Relaxed surfaces of Mg2VO3 (P-3m1)

Miller indices refer to the conventional cell with roughly a = 3.0 Å, c = 7.4 Å. A slab's termination, or an adsorbate's site, needn't be the most stable one. Unless it was free, the lattice is the bulk crystal's, which may come from another functional.

A (10-12) slab with OH added as an adsorbate (HMg16O25V8, net moment 1 μB), relaxed in r2SCAN with the first 24 atoms held:
50
Lattice="5.9201 0 0 2.9601 9.056 0 0 0 20.9794" pbc="T T F"
O 2.992 5.995 6.015
O 5.952 5.995 6.015
O 2.989 0.118 6.095
O 5.95 0.118 6.095
Mg 1.493 1.571 6.109
Mg 4.454 1.571 6.109
O 2.964 3.058 6.058
O 5.924 3.058 6.058
Mg 1.489 4.536 6.086
Mg 4.449 4.536 6.086
V 4.505 7.575 6.089
V 7.465 7.575 6.089
Mg 2.958 0.102 8.177
Mg 5.919 0.102 8.177
O 1.487 1.593 8.204
O 4.447 1.593 8.204
Mg 2.961 3.069 8.179
Mg 5.921 3.069 8.179
O 4.412 4.532 8.163
O 7.372 4.532 8.163
V 2.893 6.106 8.168
V 5.853 6.106 8.168
O 4.404 7.681 8.188
O 7.364 7.681 8.188
O 2.96 0.087 10.272
O 5.922 0.094 10.272
Mg 1.491 1.59 10.294
Mg 4.446 1.578 10.297
O 2.99 3.058 10.296
O 5.948 3.08 10.287
V 1.555 4.64 10.301
V 4.453 4.608 10.334
O 2.988 6.211 10.319
O 5.926 6.179 10.314
Mg 4.443 7.675 10.305
Mg 7.398 7.672 10.304
O 1.499 1.618 12.331
O 4.446 1.57 12.347
Mg 2.966 0.133 12.393
Mg 5.927 0.123 12.369
V 5.868 3.153 12.398
O 4.406 4.736 12.42
O 7.388 4.726 12.429
Mg 2.95 6.21 12.408
Mg 5.922 6.203 12.394
O 4.445 7.69 12.421
O 7.402 7.682 12.412
V 2.977 3.168 12.505
O 3.027 3.052 14.363
H 2.419 3.63 14.835

A (10-12) slab with OH added as an adsorbate (HMg16O25V8, net moment 1 μB), relaxed in HSE06+D4 with the first 24 atoms held:
50
Lattice="5.9201 0 0 2.9601 9.056 0 0 0 20.9794" pbc="T T F"
O 2.992 5.995 6.015
O 5.952 5.995 6.015
O 2.989 0.118 6.095
O 5.95 0.118 6.095
Mg 1.493 1.571 6.109
Mg 4.454 1.571 6.109
O 2.964 3.058 6.058
O 5.924 3.058 6.058
Mg 1.489 4.536 6.086
Mg 4.449 4.536 6.086
V 4.505 7.575 6.089
V 7.465 7.575 6.089
Mg 2.958 0.102 8.177
Mg 5.919 0.102 8.177
O 1.487 1.593 8.204
O 4.447 1.593 8.204
Mg 2.961 3.069 8.179
Mg 5.921 3.069 8.179
O 4.412 4.532 8.163
O 7.372 4.532 8.163
V 2.893 6.106 8.168
V 5.853 6.106 8.168
O 4.404 7.681 8.188
O 7.364 7.681 8.188
O 2.958 0.083 10.258
O 5.92 0.089 10.262
Mg 1.489 1.585 10.276
Mg 4.441 1.58 10.285
O 2.98 3.055 10.322
O 5.944 3.062 10.275
V 1.531 4.627 10.287
V 4.467 4.609 10.298
O 2.979 6.199 10.299
O 5.931 6.186 10.299
Mg 4.439 7.664 10.283
Mg 7.396 7.664 10.282
Mg 5.922 0.101 12.334
O 1.512 1.604 12.312
O 4.434 1.56 12.335
Mg 2.967 0.101 12.35
V 5.878 3.129 12.383
O 4.376 4.676 12.394
O 7.387 4.696 12.415
Mg 2.945 6.185 12.362
Mg 5.916 6.179 12.352
O 4.441 7.666 12.391
O 7.399 7.662 12.384
V 2.955 3.128 12.518
O 2.999 3.041 14.353
H 2.396 3.617 14.827

A (10-12) slab with CO added as an adsorbate (CMg16O25V8), relaxed in r2SCAN with the first 24 atoms held:
50
Lattice="5.9197 0 0 2.9598 9.0556 0 0 0 20.9803" pbc="T T F"
O 4.409 7.469 6.015
O 7.369 7.469 6.015
O 1.451 1.591 6.096
O 4.411 1.591 6.096
Mg 2.947 3.044 6.109
Mg 5.907 3.044 6.109
O 4.436 4.531 6.058
O 7.396 4.531 6.058
Mg 2.953 6.009 6.086
Mg 5.912 6.009 6.086
V 5.857 9.047 6.09
V 8.817 9.047 6.09
O 0.036 0.1 8.189
O 2.996 0.1 8.189
Mg 1.482 1.577 8.177
Mg 4.442 1.577 8.177
O 2.953 3.066 8.204
O 5.913 3.066 8.204
Mg 4.439 4.542 8.179
Mg 7.399 4.542 8.179
O 2.988 6.006 8.162
O 5.948 6.006 8.162
V 4.507 7.579 8.17
V 7.466 7.579 8.17
Mg 2.958 0.092 10.3
Mg 5.919 0.091 10.299
O 1.483 1.568 10.275
O 4.443 1.566 10.274
Mg 2.961 3.061 10.303
Mg 5.909 3.062 10.306
O 4.413 4.541 10.33
O 7.363 4.539 10.301
V 2.901 6.106 10.312
V 5.852 6.108 10.301
O 4.412 7.681 10.314
O 7.37 7.679 10.31
O 2.959 0.095 12.416
O 5.919 0.096 12.414
Mg 1.484 1.582 12.369
Mg 4.446 1.584 12.375
O 2.976 3.04 12.361
O 5.932 3.05 12.361
V 1.533 4.63 12.405
O 2.987 6.203 12.424
O 5.946 6.201 12.403
Mg 4.445 7.67 12.395
Mg 7.403 7.675 12.386
V 4.465 4.62 12.552
C 4.487 4.602 14.534
O 4.515 4.579 15.687

A (10-12) slab with CO added as an adsorbate (CMg16O25V8), relaxed in r2SCAN with the first 24 atoms held:
50
Lattice="5.9197 0 0 2.9598 9.0556 0 0 0 20.9803" pbc="T T F"
O 4.409 7.469 6.015
O 7.369 7.469 6.015
O 1.451 1.591 6.096
O 4.411 1.591 6.096
Mg 2.947 3.044 6.109
Mg 5.907 3.044 6.109
O 4.436 4.531 6.058
O 7.396 4.531 6.058
Mg 2.953 6.009 6.086
Mg 5.912 6.009 6.086
V 5.857 9.047 6.09
V 8.817 9.047 6.09
O 0.036 0.1 8.189
O 2.996 0.1 8.189
Mg 1.482 1.577 8.177
Mg 4.442 1.577 8.177
O 2.953 3.066 8.204
O 5.913 3.066 8.204
Mg 4.439 4.542 8.179
Mg 7.399 4.542 8.179
O 2.988 6.006 8.162
O 5.948 6.006 8.162
V 4.507 7.579 8.17
V 7.466 7.579 8.17
Mg 2.961 0.094 10.305
Mg 5.917 0.094 10.304
O 1.484 1.565 10.272
O 4.444 1.567 10.277
Mg 2.957 3.055 10.298
Mg 5.914 3.057 10.299
O 4.409 4.535 10.344
O 7.363 4.542 10.28
V 2.903 6.106 10.316
V 5.85 6.115 10.298
O 4.41 7.685 10.319
O 7.372 7.678 10.315
O 2.966 3.051 12.345
O 5.951 3.059 12.344
O 2.96 0.098 12.421
O 5.918 0.1 12.42
Mg 1.486 1.585 12.368
Mg 4.447 1.6 12.403
V 1.533 4.633 12.374
O 2.991 6.198 12.443
O 5.937 6.194 12.419
Mg 4.443 7.675 12.402
Mg 7.402 7.675 12.393
V 4.474 4.623 12.496
C 4.465 3.858 14.651
O 4.497 5.018 14.771

A (10-12) slab with CO added as an adsorbate (CMg16O25V8), relaxed in HSE06+D4 with the first 24 atoms held:
50
Lattice="5.9197 0 0 2.9598 9.0556 0 0 0 20.9803" pbc="T T F"
O 4.409 7.469 6.015
O 7.369 7.469 6.015
O 1.451 1.591 6.096
O 4.411 1.591 6.096
Mg 2.947 3.044 6.109
Mg 5.907 3.044 6.109
O 4.436 4.531 6.058
O 7.396 4.531 6.058
Mg 2.953 6.009 6.086
Mg 5.912 6.009 6.086
V 5.857 9.047 6.09
V 8.817 9.047 6.09
O 0.036 0.1 8.189
O 2.996 0.1 8.189
Mg 1.482 1.577 8.177
Mg 4.442 1.577 8.177
O 2.953 3.066 8.204
O 5.913 3.066 8.204
Mg 4.439 4.542 8.179
Mg 7.399 4.542 8.179
O 2.988 6.006 8.162
O 5.948 6.006 8.162
V 4.507 7.579 8.17
V 7.466 7.579 8.17
Mg 2.96 0.08 10.278
Mg 5.921 0.08 10.278
O 1.485 1.561 10.261
O 4.444 1.558 10.258
Mg 2.961 3.056 10.289
Mg 5.912 3.057 10.289
O 4.414 4.53 10.329
O 7.368 4.528 10.284
V 2.907 6.092 10.3
V 5.86 6.098 10.287
O 4.414 7.67 10.296
O 7.377 7.667 10.295
Mg 1.487 1.563 12.329
Mg 4.448 1.561 12.33
O 5.93 3.029 12.346
Mg 7.403 7.652 12.347
O 2.961 0.077 12.384
O 5.921 0.078 12.384
O 2.983 3.026 12.35
V 1.522 4.605 12.384
O 2.989 6.175 12.414
O 5.939 6.177 12.401
Mg 4.444 7.651 12.352
V 4.473 4.595 12.514
C 4.5 4.566 14.52
O 4.535 4.543 15.659
